Relaxed point defects in TeF4 (P212121)

Each is one defect in a periodic cell, named by the atoms that it adds and removes. Nearby atoms may have rearranged, and its site needn't be the most stable one. Unless it was free, the lattice is the bulk crystal's, which may come from another functional.

One Te vacancy (F64Te15, charge -3, atomic moments summing to 0.9 μB), loosely relaxed in r2SCAN+rVV10:
79
Lattice="0 6.4432 -8.9734 0 6.4432 8.9734 9.789 6.4432 0" pbc="T T T"
Te 4.232 9.638 -7.953
F 5.544 10.857 -6.746
F 3.28 9.942 -6.408
F 6.189 8.17 -5.108
F 7.251 12.033 -4.911
F 2.086 8.884 -4.531
F 4.522 10.261 -3.962
F 9.66 10.436 -4.007
F 8.809 14.441 -3.884
Te 8.023 9.74 -3.401
F 3.809 8.055 -3.01
Te 2.912 9.703 -3.047
F 0.968 6.219 -2.792
F 5.645 6.272 -2.79
F 5.66 12.619 -2.641
F 7.917 11.697 -2.263
F 6.748 14.825 -2.326
F 6.713 8.47 -2.241
F 3.189 5.275 -2.127
F 1.622 8.524 -1.911
F 3.113 12.446 -1.866
F 8.918 9.505 -1.788
F 8.886 15.917 -1.795
Te 6.623 6.487 -1.213
F 4.003 9.761 -1.243
Te 1.735 6.415 -1.124
Te 6.675 12.942 -1.103
F 0.975 11.231 -0.988
F 9.319 7.079 -0.896
F 1.074 4.706 -0.698
F 5.94 4.787 -0.703
F 0.002 7.016 -0.559
F 4.952 7.187 -0.556
F 5.937 11.312 -0.498
F 5.075 13.741 -0.442
F 2.585 2.523 0.382
F 3.584 4.9 0.51
F 7.326 15.386 0.479
F 2.531 8.755 0.606
F 7.286 8.881 0.616
F 8.482 17.731 0.61
F 8.315 11.365 0.709
F 1.555 13.078 0.725
F 3.304 11.233 0.811
Te 4.166 9.612 1.051
Te 9.11 16.021 1.102
Te 9.013 9.575 1.193
F 1.66 6.481 1.729
F 6.723 6.523 1.794
F 6.56 13.204 1.768
F 4.421 7.348 2.05
F 0.661 10.448 2.162
F 5.431 11.016 2.238
F 9.252 13.989 2.213
F 4.251 14.085 2.154
F 0.597 4.259 2.297
F 9.302 8.001 2.258
F 8.12 16.216 2.685
F 3.408 9.571 2.77
F 8.028 10.015 2.753
Te 0.715 6.305 3.341
Te 5.636 6.334 3.303
Te 5.556 12.89 3.311
F 1.431 7.969 3.828
F 6.343 8.042 3.765
F 2.377 5.574 3.956
F 7.237 12.226 3.963
F 3.228 11.565 4.321
F 3.915 8.17 4.944
F 9.67 10.423 4.989
F 8.699 14.492 5.07
F 5.152 10.338 5.152
Te 8.023 9.628 5.53
Te 3.335 9.938 5.509
F 0.77 6.239 5.969
F 7.846 11.711 6.607
F 1.607 8.451 6.884
F 4.121 9.457 7.212
Te 1.394 6.638 7.753

One Te vacancy (F64Te15, charge -4), loosely relaxed in r2SCAN+rVV10:
79
Lattice="0 6.4432 -8.9734 0 6.4432 8.9734 9.789 6.4432 0" pbc="T T T"
Te 4.097 9.77 -8.058
F 3.964 8.002 -7.055
F 5.457 10.813 -6.663
F 5.88 7.928 -5.358
F 7.292 11.942 -4.858
F 2.235 8.939 -4.568
F 9.567 10.465 -4.033
F 4.611 10.252 -3.907
F 8.823 14.476 -3.876
Te 7.977 9.715 -3.383
Te 2.97 9.715 -3.005
F 3.831 8.059 -2.933
F 0.684 6.316 -2.723
F 5.577 6.142 -2.594
F 5.761 12.626 -2.592
F 2.901 5.358 -2.307
F 6.793 14.895 -2.303
F 6.674 8.403 -2.217
F 7.915 11.435 -2.097
F 1.604 8.56 -1.951
F 9.007 9.247 -1.901
F 8.921 15.967 -1.775
F 3.131 12.345 -1.726
F 4.029 9.724 -1.184
F 0.934 11.376 -1.153
Te 1.612 6.426 -1.122
Te 6.669 6.478 -1.133
Te 6.716 12.977 -1
F 0.905 4.746 -0.681
F 9.324 6.983 -0.658
F 6.067 4.773 -0.518
F 9.7 13.53 -0.456
F 5.128 13.876 -0.489
F 5.014 7.179 -0.409
F 5.867 11.422 -0.387
F 2.474 2.682 0.158
F 3.503 5.063 0.304
F 7.387 15.456 0.418
F 7.33 8.726 0.642
F 2.422 8.709 0.678
F 1.786 12.929 0.658
F 8.571 17.76 0.73
F 8.295 11.201 0.769
F 3.443 11.095 0.896
Te 4.181 9.396 1.089
Te 9.135 16.017 1.179
Te 9.057 9.451 1.254
F 6.821 13.211 1.386
F 1.631 6.377 1.83
F 6.66 6.458 1.889
F 5.577 10.49 2.149
F 4.323 7.205 2.242
F 9.398 7.87 2.306
F 0.635 10.412 2.341
F 9.289 14.055 2.298
F 3.065 3.795 2.366
F 0.517 4.129 2.381
F 8.035 16.191 2.694
F 3.411 9.519 2.833
F 8.026 9.818 2.813
Te 5.372 12.754 2.773
Te 5.622 6.206 3.423
Te 0.734 6.335 3.492
F 1.507 8.002 3.811
F 6.814 12.085 3.795
F 6.304 7.92 3.882
F 2.393 5.58 4.08
F 4.153 12.413 4.247
F 8.562 14.476 4.9
F 5.313 10.162 5.002
F 9.73 10.446 5.032
F 3.831 8.06 5.168
Te 3.428 9.882 5.438
Te 8.045 9.668 5.554
F 0.734 6.469 5.802
F 1.875 9.189 6.37
F 7.869 11.764 6.583
F 4.211 9.681 7.133
Te 1.434 6.748 7.781
